Relaxed surfaces of HfTi3O16Sn8 (C222)

Miller indices refer to the conventional cell with roughly a = 12.1 Å, b = 12.1 Å, c = 6.0 Å. A slab's termination, or an adsorbate's site, needn't be the most stable one. Unless it was free, the lattice is the bulk crystal's, which may come from another functional.

A (100) slab (2 Hf, 32 O, 16 Sn and 6 Ti atoms), relaxed in r2SCAN:
56
Lattice="6.013 0 0 0 12.1093 0 0 0 27.0754" pbc="T T F"
Sn 1.525 1.339 8.053
Sn 4.488 10.77 8.053
O 0 0 8.525
O 3.006 0 8.582
O 4.518 5.891 9.169
O 1.495 6.218 9.169
Sn 4.501 3.137 9.33
Sn 1.512 8.972 9.33
Ti 0 6.055 10.244
Ti 3.006 6.055 10.233
O 1.558 1.34 10.291
O 4.455 10.77 10.291
O 3.014 4.084 10.409
O 5.988 4.077 10.443
O 0.025 8.032 10.443
O 2.999 8.026 10.409
Ti 3.006 0 10.63
Hf 0 0 10.663
O 4.438 1.346 10.683
O 1.575 10.763 10.683
Sn 1.516 3.463 11.708
O 1.524 5.795 11.746
O 4.489 6.315 11.746
Sn 4.497 8.646 11.708
O 3.006 0 12.554
O 0 0 12.707
Sn 4.476 4.967 13.391
Sn 1.537 7.143 13.391
Sn 4.476 1.088 13.684
Sn 1.537 11.021 13.684
O 0 6.055 14.369
O 3.006 6.055 14.522
O 1.524 0.26 15.33
O 4.489 11.849 15.33
Sn 1.516 2.592 15.368
Sn 4.497 9.517 15.368
O 4.438 4.709 16.392
Hf 0 6.055 16.413
Ti 3.006 6.055 16.446
O 1.575 7.401 16.392
O 5.988 1.978 16.633
O 0.025 10.132 16.633
O 3.014 1.971 16.666
O 2.999 10.138 16.666
Ti 0 0 16.831
Ti 3.006 0 16.843
O 1.558 4.715 16.784
O 4.455 7.394 16.784
Sn 4.501 2.918 17.745
Sn 1.512 9.192 17.745
O 4.518 0.163 17.907
O 1.495 11.946 17.907
O 3.006 6.055 18.494
O 0 6.055 18.551
Sn 1.525 4.716 19.023
Sn 4.488 7.393 19.023

A (010) slab (2 Hf, 32 O, 16 Sn and 6 Ti atoms), relaxed in r2SCAN:
56
Lattice="6.013 0 0 0 12.1797 0 0 0 26.8478" pbc="T T F"
Sn 4.511 1.343 7.981
Sn 1.502 10.836 7.981
O 0 0 8.484
O 3.006 0 8.476
O 1.6 5.853 9.08
O 4.413 6.327 9.08
Sn 1.557 3.152 9.24
Sn 4.456 9.028 9.24
O 4.504 1.325 10.207
Ti 3.006 6.09 10.203
O 1.509 10.855 10.207
O 6.011 3.985 10.326
Hf 0 6.09 10.259
O 0.002 8.195 10.326
O 2.997 4.074 10.413
O 3.016 8.105 10.413
Ti 0 0 10.5
Ti 3.006 0 10.493
O 1.507 1.277 10.543
O 4.506 10.903 10.543
Sn 4.509 3.29 11.591
Sn 1.503 8.89 11.591
O 4.501 5.819 11.75
O 1.512 6.361 11.75
O 0 0 12.402
O 3.006 0 12.401
Sn 1.514 5 13.396
Sn 4.499 7.18 13.396
Sn 1.514 1.09 13.452
Sn 4.499 11.09 13.452
O 0 6.09 14.445
O 3.006 6.09 14.447
O 4.501 0.271 15.098
O 1.512 11.909 15.098
Sn 4.509 2.8 15.257
Sn 1.503 9.38 15.257
O 1.507 4.813 16.305
Ti 0 6.09 16.348
O 4.506 7.367 16.305
O 2.997 2.015 16.435
Ti 3.006 6.09 16.355
O 3.016 10.164 16.435
O 6.011 2.105 16.522
O 0.002 10.075 16.522
Hf 0 0 16.589
Ti 3.006 0 16.645
O 4.504 4.765 16.64
O 1.509 7.415 16.64
Sn 1.557 2.938 17.608
Sn 4.456 9.242 17.608
O 1.6 0.237 17.768
O 4.413 11.943 17.768
O 0 6.09 18.363
O 3.006 6.09 18.372
Sn 4.511 4.747 18.867
Sn 1.502 7.433 18.867

A (110) slab (2 Hf, 32 O, 16 Sn and 6 Ti atoms), relaxed in r2SCAN with the first 35 atoms held:
56
Lattice="6.013 0 0 0 8.5875 0 0 0 33.6472" pbc="T T F"
Sn 1.529 5.671 11.72
Sn 4.495 3.035 11.845
O 3.006 7.175 11.813
O 0 7.105 11.882
O 0 2.881 13.306
O 3.006 2.886 13.312
Sn 4.484 7.259 13.317
Sn 1.518 1.418 13.452
O 4.506 5.098 13.693
O 1.507 5.283 13.879
Ti 0 4.269 14.702
Ti 3.006 4.269 14.702
O 1.507 3.255 15.526
O 4.506 3.44 15.711
Sn 1.518 7.119 15.953
Sn 4.484 1.279 16.087
O 0 5.657 16.099
O 3.006 5.652 16.093
O 0 1.432 17.522
O 3.006 1.362 17.592
Sn 4.495 5.503 17.56
Sn 1.529 2.866 17.684
O 4.444 7.674 17.948
O 1.569 7.494 18.126
Hf 0 8.538 18.996
Ti 3.006 8.538 18.996
O 1.569 0.993 19.866
O 4.444 0.814 20.044
Sn 1.529 5.621 20.307
Sn 4.495 2.985 20.432
O 3.006 7.126 20.4
O 0 7.055 20.47
O 0 2.831 21.893
O 3.006 2.836 21.899
Sn 4.484 7.209 21.904
Sn 4.431 0.707 7.659
O 5.995 1.396 8.854
O 2.991 1.392 8.97
O 4.413 7.853 9.286
Sn 1.488 2.719 9.407
O 1.57 7.571 9.678
Ti 2.957 8.487 10.354
Hf 5.97 8.548 10.415
O 1.505 1.237 11.168
O 4.457 0.894 11.497
Sn 1.524 1.373 22.07
O 4.462 5.076 22.262
O 1.507 5.407 22.544
Ti 0.069 4.113 23.332
Ti 3.074 4.153 23.313
O 1.516 3.239 23.987
O 4.534 3.448 24.327
Sn 1.512 6.859 24.253
O 0.001 5.543 24.751
O 3.01 5.524 24.769
Sn 4.527 4.83 25.999

A (021) slab (3 Hf, 48 O, 24 Sn and 9 Ti atoms), relaxed in r2SCAN with the first 34 atoms held:
84
Lattice="10.4834 0 0 -3.4081 9.9139 0 0 0 28.4355" pbc="T T F"
O 2.401 5.769 11.766
Sn 7.127 0.996 12.006
O 3.572 3.336 11.992
O 5.233 5.344 12.177
Sn 1.656 7.7 12.19
O 6.395 2.918 12.403
Sn 3.266 1.346 12.863
O -1.654 8.817 12.994
Hf 0 0 13.154
O 1.214 1.701 13.154
Ti 3.538 4.957 13.154
O 5.861 8.213 13.154
O 8.876 1.303 13.314
Sn 0.211 3.526 13.445
O 0.681 6.996 13.905
Sn 6.743 4.069 14.118
O 3.352 6.686 14.131
O 1.994 4.462 14.316
Sn -1.375 7.063 14.302
O 4.675 4.145 14.541
Sn 5.11 7.64 15.032
O 6.883 9.896 15.22
Ti 8.759 1.231 15.287
O -0.568 2.852 15.287
Ti 1.813 6.188 15.287
O 4.194 9.524 15.287
O 7.08 2.274 15.354
Sn 2.114 9.778 15.542
O -1.048 8.23 16.033
Sn 3.678 3.457 16.272
O 0.123 5.798 16.259
O 1.784 7.805 16.443
Sn 1.615 0.247 16.457
O 2.946 5.379 16.669
Sn 2.732 8.17 7.558
O 6.387 2.855 7.675
O 0.796 8.823 7.941
Sn 5.759 4.79 8.076
O 3.344 9.908 8.468
O -1.25 5.702 8.792
Sn 3.211 0.629 8.884
Ti 6.716 1.693 8.977
O 1.866 6.563 8.954
Hf -0.07 7.216 8.954
O -1.498 8.766 9.15
O 4.169 4.405 9.526
Sn -0.351 1.201 9.576
O 6.677 4.45 9.957
Sn 2.14 4.687 9.952
O 8.258 1.725 10.192
O 5.377 1.898 10.197
Sn 8.533 5.126 10.669
O 2.869 0.364 10.99
Ti 5.229 3.694 11.01
O 7.641 7.074 11.048
O -0.137 7.399 10.957
Ti -1.671 8.628 11.02
O 7.087 9.79 11.08
Sn 5.554 7.273 11.269
Sn -0.167 3.857 17.142
O 8.795 1.304 17.269
Hf 7.042 2.495 17.423
O 8.263 4.173 17.416
Ti 0.111 7.458 17.434
O 5.847 0.783 17.47
O 5.426 3.797 17.525
Sn 7.282 6.01 17.858
O -0.049 9.228 18.229
O -2.89 9.418 18.251
Sn 3.239 6.466 18.466
O -1.33 6.706 18.524
Sn 5.611 9.665 18.606
O 1.202 6.739 18.901
O 6.75 2.417 19.398
Ti 5.338 3.903 19.442
O 3.538 4.59 19.426
Ti -1.353 9.463 19.477
Sn 5.489 0.688 19.658
O 6.431 5.268 19.678
O 2.082 1.252 19.951
Sn -0.346 6.386 20.386
O 4.519 2.454 20.492
Sn 2.578 3.069 20.807
O -0.998 8.314 20.786

A (111) slab (3 Hf, 48 O, 24 Sn and 9 Ti atoms), relaxed in r2SCAN with the first 28 atoms held:
84
Lattice="8.5875 0 0 -0.0498 10.4833 0 0 0 28.9644" pbc="T T F"
O 7.105 4.656 12.426
O 5.283 7.156 12.515
O 5.652 9.83 12.473
O 7.723 1.69 12.587
Sn 1.418 6.812 12.769
Sn 5.553 1.402 12.851
Hf 0 3.449 13.271
Ti 4.269 8.691 13.271
Sn 1.328 0.19 13.687
Sn 5.671 5.4 13.771
O 3.44 10.377 13.92
O 1.482 2.242 14.116
O 1.043 5.062 14.057
O 2.886 7.551 14.069
O 5.707 1.075 14.933
O 7.175 6.323 14.928
O 7.544 3.636 15.055
O 5.098 8.724 15.078
Sn 2.916 3.251 15.275
Sn 7.259 8.404 15.276
Ti 0 5.173 15.734
Ti 4.269 10.415 15.734
Sn 3.035 7.203 16.129
Sn 7.169 1.827 16.26
O 0.864 6.857 16.31
O 3.305 1.471 16.496
O 1.412 4.023 16.539
O 2.881 9.271 16.534
O 4.96 6.538 7.334
O 7.392 1.388 7.488
O 5.573 3.805 7.792
Sn 5.14 8.52 7.847
O 7.209 8.762 7.813
Sn 0.038 3.061 7.941
Ti 4.517 5.144 8.36
Sn 1.347 7.141 8.4
Hf 8.213 10.267 8.429
Sn 5.656 1.975 8.68
O 2.862 4.432 8.84
O 1.29 9.164 8.965
O 0.935 1.506 9.119
O 3.159 7.14 9.278
O 7.318 2.974 9.781
O 5.44 8.19 9.978
O 5.212 5.39 10.143
O 7.471 0.145 10.194
Sn 2.814 10.149 10.19
Sn 7.302 5.054 10.391
Ti 0.099 1.644 10.836
Sn 2.988 3.785 10.838
Ti 4.148 7.015 10.807
Sn 6.974 8.728 11.297
O 0.859 3.356 11.369
O 1.42 0.509 11.564
O 3.183 8.545 11.648
O 2.874 5.745 11.654
O 5.7 2.878 17.337
O 5.393 0.119 17.389
O 7.132 8.185 17.358
O 7.734 5.146 17.52
Sn 1.561 10.414 17.709
Sn 5.603 4.855 17.93
Ti 4.436 1.601 18.21
Hf -0.023 6.919 18.212
Sn 1.246 3.695 18.615
O 3.381 3.253 18.837
Sn 5.727 8.881 18.762
O 1.055 8.584 18.895
O 1.481 5.749 19.044
O 3.15 0.444 19.051
O 5.418 1.687 19.792
O 7.338 7.081 19.85
O 7.186 9.858 20.087
O 5.701 4.492 20.156
Sn 2.738 6.656 20.492
Ti 4.018 3.428 20.606
Ti 0.317 8.9 20.574
Sn 7.251 1.354 20.653
O 1.143 10.379 21.078
Sn 3.306 0.088 21.163
O 3.027 4.754 21.225
Sn 6.204 6.151 21.263
O 1.091 7.531 21.44
O 3.45 2.084 21.614

A (201) slab (3 Hf, 48 O, 24 Sn and 9 Ti atoms), relaxed in r2SCAN with the first 35 atoms held:
84
Lattice="10.4834 0 0 3.4897 9.8855 0 0 0 28.977" pbc="T T F"
Sn 2.074 5.015 11.779
O 9.31 6.587 12.191
O 10.569 9.135 12.455
Sn 10.695 1.529 12.571
Sn 8.559 4.676 12.645
O 12.279 7.03 12.632
O 13.405 9.484 12.92
Sn 6.743 1.223 13.38
O 5.233 3.541 13.5
O 4.675 0.895 13.66
Ti 3.538 2.503 13.66
O 2.401 4.11 13.66
Hf 10.524 7.446 13.66
O 1.994 1.25 13.819
Sn 7.167 8.939 13.94
O 7.643 5.407 14.4
Sn 5.563 5.315 14.748
O 10.332 5.653 14.688
Sn 3.306 8.377 14.675
O 8.916 7.965 14.865
O 11.738 8.305 15.128
Sn 12.139 4.72 15.541
O 3.352 2.532 15.645
Ti 1.813 1.283 15.799
O 11.164 2.884 15.799
Ti 8.8 6.226 15.799
O 6.436 9.567 15.799
O 0.123 0.247 15.953
Sn 9.108 2.575 16.057
O 5.861 4.147 16.47
O 7.121 6.695 16.733
Sn 5.11 2.236 16.924
O 8.83 4.59 16.911
Sn 10.736 8.974 16.85
O 9.956 7.044 17.198
Sn 5.491 7.893 7.605
O 3.388 8.447 7.927
O 10.273 1.75 8.318
Sn 9.912 3.727 8.435
O 5.665 9.551 8.84
Sn 12.771 6.896 8.895
O 8.028 3.354 9.153
O 5.756 6.507 9.239
Hf 0.16 0.122 9.28
O 8.567 5.855 9.413
Sn 7.061 1.514 9.58
O 5.498 3.68 9.645
Ti 6.942 5.001 9.608
O 11.23 7.766 10.058
Sn 9.123 7.627 10.355
O 8.903 0.426 10.463
Sn 3.258 0.5 10.518
O 3.317 8.005 10.474
O 1.252 0.806 10.927
Sn 5.125 7.111 11.257
Ti 5.148 3.61 11.43
O 6.771 5.033 11.434
O 6.433 2.088 11.501
O 4.1 5.328 11.508
Ti 12.251 8.725 11.52
O 3.549 2.65 11.699
O 1.903 1.202 17.697
Sn 6.813 8.695 17.676
O 9.404 1.681 17.94
Hf 7.115 4.993 17.902
Ti 0.145 0.153 18.02
O 4.757 8.387 18.016
O 12.549 8.778 18.14
Sn 3.579 6.707 18.489
O 6.811 3.151 18.835
O 4.056 2.67 19.047
Sn 10.262 5.884 18.981
Sn 1.934 2.471 19.331
O 5.483 5.435 19.293
O 8.168 5.744 19.511
O 0.477 0.74 19.738
Ti 5.443 3.621 19.885
O 10.527 7.668 19.935
Ti 12.064 8.554 20.006
Sn 9.173 2.047 20.079
O 2.981 7.431 20.317
O 8.287 0.326 20.638
Sn 6.776 6 21.108
O 6.091 4.028 21.486

A (101) slab (4 Hf, 64 O, 32 Sn and 12 Ti atoms), relaxed in r2SCAN with the first 44 atoms held:
112
Lattice="12.1093 0 0 0 13.5831 0 0 0 26.8194" pbc="T T F"
O 11.978 6.29 11.286
O 6.186 13.085 11.293
Sn 4.929 4.762 12.016
Ti 0 1.331 12.062
O 4.094 1.331 12.062
Ti 6.055 1.331 12.062
O 8.016 1.331 12.062
Sn 1.126 4.669 12.062
Ti 0 8.122 12.062
O 1.969 8.122 12.062
Hf 6.055 8.122 12.062
O 10.14 8.122 12.062
Sn 4.929 11.483 12.108
Sn 1.126 11.576 12.061
O 6.186 3.16 12.831
O 11.978 9.955 12.838
Sn 8.951 3.012 12.892
Sn 9.213 9.816 12.919
O 0 13.129 12.943
O 6.055 6.248 12.987
O 1.353 2.08 13.295
O 10.757 1.854 13.407
O 4.702 8.93 13.413
O 7.407 8.704 13.525
O 0 4.536 13.832
Sn 3.158 0.968 13.901
Sn 2.897 7.773 13.928
O 6.055 11.239 13.876
O 5.924 0.829 13.981
O 0.131 7.624 13.989
Sn 10.983 12.885 14.712
Hf 0 2.662 14.758
O 4.086 2.662 14.758
Ti 6.055 2.662 14.758
O 8.024 2.662 14.758
Sn 10.983 6.022 14.803
Sn 7.181 6.116 14.757
Ti 0 9.453 14.758
O 1.961 9.453 14.758
Ti 6.055 9.453 14.758
O 10.148 9.453 14.758
Sn 7.181 12.791 14.758
O 5.924 4.494 15.534
O 0.131 11.282 15.527
Sn 9.426 0.368 7.511
Sn 3.306 12.472 7.808
O 1.56 13.34 8.106
O 11.071 1.588 8.346
O 5.89 8.155 8.334
O 10.579 12.481 8.357
O 5.955 11.799 8.802
O 11.897 4.652 8.9
Sn 7.003 3.248 9.005
O 1.551 7.055 8.998
O 4.244 0.241 9.08
Sn 6.952 9.902 9.118
O 7.987 0.261 9.178
O 10.335 7.083 9.231
Hf 12.072 13.562 9.23
Ti 12.014 6.37 9.357
Ti 5.974 6.828 9.494
Ti 6.126 13.42 9.469
Sn 10.611 3.223 9.615
Sn 10.786 10.342 9.629
O 6.136 4.914 9.821
Sn 2.329 8.655 9.989
Sn 3.114 1.769 10.197
O 6.002 1.919 10.21
O 12.101 11.759 10.335
O 0.173 8.964 10.361
O 7.367 7.512 10.532
O 4.742 7.196 10.746
O 1.321 0.69 10.776
O 10.754 0.782 10.823
Sn 9.339 6.493 10.942
O 6.045 9.95 11.066
Sn 8.97 13.292 11.112
O 11.993 3.118 11.226
O 5.938 7.666 15.593
Sn 2.916 11.076 15.708
O 12.099 0.835 15.753
Sn 3.284 4.292 15.878
O 4.699 10.002 15.996
O 7.376 10.094 16.044
O 10.797 3.588 16.073
O 1.312 3.272 16.287
O 6.227 1.82 16.459
O 6.046 12.608 16.484
O 12.056 8.865 16.609
Sn 9.169 9.015 16.622
Sn 8.384 2.13 16.83
O 0.082 5.87 16.999
Sn 4.732 0.443 17.191
Sn 4.556 7.562 17.205
Ti 12.029 3.956 17.325
Ti 0.072 10.948 17.351
Ti 5.96 4.414 17.462
O 4.28 3.701 17.588
O 1.933 10.523 17.642
Hf 6.017 10.806 17.589
Sn 0.897 0.882 17.702
O 10.298 10.543 17.739
O 7.606 3.73 17.822
Sn 0.949 7.536 17.814
O 5.842 6.132 17.92
O 12.01 12.568 18.017
O 11.945 2.629 18.485
O 5.016 9.197 18.474
O 4.525 11.886 18.462
O 7.615 11.027 18.713
Sn 9.36 11.895 19.012
Sn 3.372 10.416 19.308

A (221) slab (3 Hf, 48 O, 24 Sn and 9 Ti atoms), relaxed in r2SCAN with the first 32 atoms held:
84
Lattice="8.5875 0 0 -0.0498 14.7772 0 0 0 26.0776" pbc="T T F"
O 7.105 5.75 10.994
O 5.657 13.093 11.057
O 1.412 1.631 11.589
O 2.886 9.027 11.578
Sn 5.671 6.9 12.015
O 7.723 3.007 12.135
O 5.098 10.469 12.139
Sn 7.119 14.244 12.058
Hf 0 4.893 12.194
Ti 4.269 12.282 12.194
O 1.043 6.676 12.397
Sn 7.259 10.233 12.433
O 3.255 13.987 12.4
Sn 5.553 2.823 12.48
O 5.701 0.76 12.809
O 7.175 8.156 12.798
O 2.881 11.471 13.33
O 1.482 4.037 13.393
Sn 3.035 9.386 13.637
Sn 1.328 1.959 13.672
O 5.283 13.03 13.739
O 7.544 5.665 13.814
Ti 0 7.34 13.941
O 0.864 9.119 13.923
Ti 4.269 14.729 13.941
O 3.49 1.758 13.991
Sn 2.916 5.375 14.149
Sn 1.418 12.791 14.094
O 7.105 10.643 14.489
O 5.707 3.21 14.552
O 1.412 6.524 15.083
O 2.886 13.921 15.073
O 7.242 0.682 7.437
O 5.349 7.971 7.542
Sn 5.899 1.769 8.511
Sn 6.813 9.073 8.526
Hf 8.409 14.763 8.777
Sn 7.117 5.324 8.931
Ti 4.348 7.437 8.907
O 1.009 1.632 9.038
O 4.996 5.572 9.033
Sn 5.611 12.692 8.983
O 7.774 12.791 8.982
O 3.265 8.994 9.082
O 5.625 10.623 9.249
O 7.173 3.241 9.269
Sn 3.284 4.511 9.813
O 2.736 6.484 9.769
O 1.468 13.806 9.821
Sn 0.895 11.843 9.916
O 7.345 0.736 10.235
O 5.489 8.178 10.224
Ti 0.113 2.536 10.357
O 0.862 4.213 10.439
Ti 4.136 9.97 10.39
O 3.436 11.664 10.531
Sn 2.88 0.452 10.609
Sn 1.407 7.91 10.571
O 5.151 0.57 15.597
Sn 7.184 4.347 15.586
O 7.745 7.89 15.594
Sn 5.723 11.858 15.567
Ti 4.455 2.259 15.734
Hf 8.497 9.72 15.733
O 3.09 4.053 15.917
O 1.254 11.505 15.921
O 7.165 13.244 16.218
Sn 7.752 0.422 16.262
Sn 5.305 7.687 16.285
O 5.865 5.737 16.442
O 2.955 1.599 16.879
O 3.568 6.644 17.02
O 1.451 8.993 16.971
O 5.312 3.23 17.056
O 7.559 10.83 17.119
O 0.782 14.154 17.094
Ti 4.234 4.782 17.234
Sn 1.452 6.88 17.164
Sn 2.919 14.305 17.156
Ti 0.123 12.286 17.254
Sn 1.774 3.152 17.604
Sn 2.613 10.591 17.669
O 3.229 4.27 18.601
O 1.16 11.744 18.596
